Relaxed structures: P63/mmc Mg(0001) on R-3m NaErS2(10-14)

15 cells of Mg(0001) on 4 of NaErS2(10-14), with [2-750] along [4-40-1]; the film is strained by −0.3% and −2.5% in the plane and +0.8% along its normal. The learned potential PET-MAD placed the film on the substrate, for up to three pairs of terminations. DFT then relaxed up to 6 Å on each side of the interface, with the rest of the substrate held and the rest of the film rigid, and the same atoms of each slab alone.

The interface (Er28Mg75Na28S56), relaxed in r2SCAN+rVV10:
187
Lattice="7.828 7.9543 0 -7.828 7.9543 0 0 0 44.8" pbc="T T F"
S -5.868 6.401 7.143
S -1.954 6.401 7.143
S 1.96 6.401 7.143
S 5.874 6.401 7.143
Na -3.911 4.329 7.27
Na 0.003 4.329 7.27
Na 3.917 4.329 7.27
Na 0.003 12.283 7.27
Er 0.001 0.222 7.437
S -1.956 2.152 7.35
S 1.958 2.152 7.35
Er -3.913 8.177 7.437
Er 0.001 8.177 7.437
Er 3.915 8.177 7.437
S -1.956 10.106 7.35
S 1.958 10.106 7.35
S 0 0.381 10.083
Er -1.957 2.307 10.083
Er 1.957 2.307 10.083
Na -5.872 6.241 10.076
Na -1.958 6.241 10.076
Na 1.956 6.241 10.076
Na 5.87 6.241 10.076
S -3.914 8.335 10.083
S 0 8.335 10.083
S 3.914 8.335 10.083
Er -1.957 10.262 10.083
Er 1.957 10.262 10.083
S -3.915 4.182 10.175
S -0.001 4.182 10.175
S 3.913 4.182 10.175
S -0.001 12.136 10.175
Na 0 0.251 12.93
S -1.957 2.354 12.851
S 1.957 2.354 12.851
Er -3.914 4.228 12.93
Er 0 4.228 12.93
Er 3.914 4.228 12.93
Na -3.914 8.205 12.93
Na 0 8.205 12.93
Na 3.914 8.205 12.93
S -1.957 10.308 12.851
S 1.957 10.308 12.851
Er 0 12.182 12.93
S -5.871 6.102 13.009
S -1.957 6.102 13.009
S 1.957 6.102 13.009
S 5.871 6.102 13.009
S -3.914 4.28 15.64
S 0 4.28 15.64
S 3.914 4.28 15.64
S 0 12.234 15.64
Na -1.957 2.177 15.719
Na 1.957 2.177 15.719
Er -5.871 6.154 15.719
Er -1.957 6.154 15.719
Er 1.957 6.154 15.719
Er 5.871 6.154 15.719
Na -1.957 10.131 15.719
Na 1.957 10.131 15.719
S 0 0.073 15.799
S -3.914 8.028 15.799
S 0 8.028 15.799
S 3.914 8.028 15.799
S -5.871 6.206 18.43
S -1.957 6.206 18.43
S 1.957 6.206 18.43
S 5.871 6.206 18.43
Er 0 0.125 18.509
Na -3.914 4.103 18.509
Na 0 4.103 18.509
Na 3.914 4.103 18.509
Er -3.914 8.08 18.509
Er 0 8.08 18.509
Er 3.914 8.08 18.509
Na 0 12.057 18.509
S -1.957 1.999 18.588
S 1.957 1.999 18.588
S -1.957 9.954 18.588
S 1.957 9.954 18.588
S -0.002 0.189 21.204
S -3.913 8.143 21.204
S 0.003 8.122 21.206
S 3.91 8.122 21.206
Er -1.974 2.05 21.306
Er 1.957 2.064 21.298
Na -5.872 6.03 21.295
Na -1.979 6.026 21.323
Na 1.957 6.009 21.323
Na 5.892 6.026 21.322
Er -1.942 10.004 21.306
Er 1.956 10.006 21.296
S -0.023 3.923 21.409
S -3.892 11.877 21.41
S 0.008 11.873 21.424
S 3.904 11.873 21.424
S -1.993 2.079 24.034
S 1.956 2.114 23.992
Na 0.01 7.85 23.969
Na 3.901 7.853 23.969
Na -7.813 7.952 23.966
Na -3.931 7.95 23.966
S -1.923 10.032 24.033
S 1.955 10.016 24.003
Er -3.918 4.009 24.131
Er 0.003 3.998 24.088
Er 3.908 3.998 24.091
Er 0.002 11.965 24.131
S 1.955 13.818 24.136
S -1.991 5.84 24.233
S 1.956 5.782 24.223
S -1.926 13.796 24.228
Mg 1.944 9.526 26.592
Mg -5.884 6.533 26.656
Mg -1.293 9.476 26.738
Mg -2.655 6.608 26.801
Mg 5.176 9.471 26.758
Mg -1.289 14.556 26.788
Mg 0.414 1.339 27.257
Mg 1.94 4.113 27.271
Mg 0.401 6.83 27.271
Mg 3.481 6.826 27.266
Mg -4.361 9.297 27.252
Mg -1.114 4.061 27.45
Mg -2.831 12.014 27.456
Mg 0.338 11.959 27.517
Mg 3.547 11.961 27.517
Mg -4.313 6.107 29.737
Mg 0.368 14.062 29.735
Mg 1.941 6.047 29.849
Mg -1.194 6.064 29.826
Mg 5.076 6.065 29.826
Mg -2.702 8.707 29.785
Mg 6.585 8.706 29.789
Mg 0.395 8.761 29.755
Mg 3.487 8.759 29.753
Mg -5.886 8.687 29.896
Mg -2.727 3.388 29.985
Mg 0.4 3.361 29.962
Mg -4.346 11.315 29.962
Mg -1.218 11.343 29.987
Mg 1.942 11.37 29.994
Mg 0.376 1.587 32.485
Mg -1.19 4.239 32.485
Mg 1.941 4.239 32.485
Mg -5.887 6.89 32.485
Mg -2.755 6.89 32.485
Mg 0.376 6.89 32.485
Mg 3.507 6.89 32.485
Mg 6.638 6.89 32.485
Mg -4.321 9.542 32.485
Mg -1.19 9.542 32.485
Mg 1.941 9.542 32.485
Mg 5.073 9.542 32.485
Mg -2.755 12.193 32.485
Mg 0.376 12.193 32.485
Mg 3.507 12.193 32.485
Mg -2.756 3.384 35.096
Mg 0.376 3.384 35.096
Mg -4.321 6.036 35.096
Mg -1.19 6.036 35.096
Mg 1.941 6.036 35.096
Mg 5.072 6.036 35.096
Mg -5.887 8.687 35.096
Mg -2.756 8.687 35.096
Mg 0.376 8.687 35.096
Mg 3.507 8.687 35.096
Mg 6.638 8.687 35.096
Mg -4.321 11.339 35.096
Mg -1.19 11.339 35.096
Mg 1.941 11.339 35.096
Mg 0.376 13.99 35.096
Mg 0.375 1.587 37.731
Mg -1.191 4.238 37.731
Mg 1.94 4.238 37.731
Mg -5.888 6.89 37.731
Mg -2.757 6.89 37.731
Mg 0.375 6.89 37.731
Mg 3.506 6.89 37.731
Mg 6.637 6.89 37.731
Mg -4.322 9.541 37.731
Mg -1.191 9.541 37.731
Mg 1.94 9.541 37.731
Mg 5.071 9.541 37.731
Mg -2.757 12.193 37.731
Mg 0.375 12.193 37.731
Mg 3.506 12.193 37.731

The strained slab of P63/mmc Mg(0001) alone (Mg75), relaxed in r2SCAN+rVV10:
75
Lattice="7.828 7.9543 0 -7.828 7.9543 0 0 0 24" pbc="T T F"
Mg 0.372 1.631 6.761
Mg -1.193 4.282 6.76
Mg 1.939 4.281 6.757
Mg -5.888 6.933 6.763
Mg -2.757 6.934 6.764
Mg 0.376 6.933 6.764
Mg 3.506 6.932 6.766
Mg 6.637 6.933 6.764
Mg -4.323 9.587 6.757
Mg -1.191 9.585 6.759
Mg 1.941 9.586 6.76
Mg 5.069 9.583 6.763
Mg -2.757 12.233 6.763
Mg 0.374 12.236 6.756
Mg 3.508 12.236 6.764
Mg -2.753 3.434 9.394
Mg 0.377 3.436 9.393
Mg -4.319 6.088 9.394
Mg -1.191 6.087 9.394
Mg 1.942 6.085 9.397
Mg 5.075 6.088 9.393
Mg -5.883 8.738 9.392
Mg -2.756 8.743 9.393
Mg 0.375 8.738 9.391
Mg 3.507 8.739 9.395
Mg 6.641 8.738 9.392
Mg -4.32 11.391 9.39
Mg -1.189 11.391 9.395
Mg 1.943 11.391 9.392
Mg 0.379 14.04 9.396
Mg 0.377 1.628 11.997
Mg -1.189 4.28 11.997
Mg 1.942 4.28 11.997
Mg -5.886 6.931 11.997
Mg -2.755 6.931 11.997
Mg 0.377 6.931 11.997
Mg 3.508 6.931 11.997
Mg 6.639 6.931 11.997
Mg -4.32 9.582 11.997
Mg -1.189 9.582 11.997
Mg 1.942 9.582 11.997
Mg 5.073 9.582 11.997
Mg -2.755 12.234 11.997
Mg 0.376 12.234 11.997
Mg 3.508 12.234 11.997
Mg -2.755 3.425 14.609
Mg 0.376 3.425 14.609
Mg -4.321 6.077 14.609
Mg -1.189 6.077 14.609
Mg 1.942 6.077 14.609
Mg 5.073 6.077 14.609
Mg -5.886 8.728 14.609
Mg -2.755 8.728 14.609
Mg 0.376 8.728 14.609
Mg 3.507 8.728 14.609
Mg 6.639 8.728 14.609
Mg -4.321 11.38 14.609
Mg -1.189 11.38 14.609
Mg 1.942 11.38 14.609
Mg 0.376 14.031 14.609
Mg 0.375 1.628 17.244
Mg -1.19 4.279 17.244
Mg 1.941 4.279 17.244
Mg -5.887 6.931 17.244
Mg -2.756 6.931 17.244
Mg 0.375 6.931 17.244
Mg 3.506 6.931 17.244
Mg 6.638 6.931 17.244
Mg -4.322 9.582 17.244
Mg -1.19 9.582 17.244
Mg 1.941 9.582 17.244
Mg 5.072 9.582 17.244
Mg -2.756 12.234 17.244
Mg 0.375 12.234 17.244
Mg 3.506 12.234 17.244
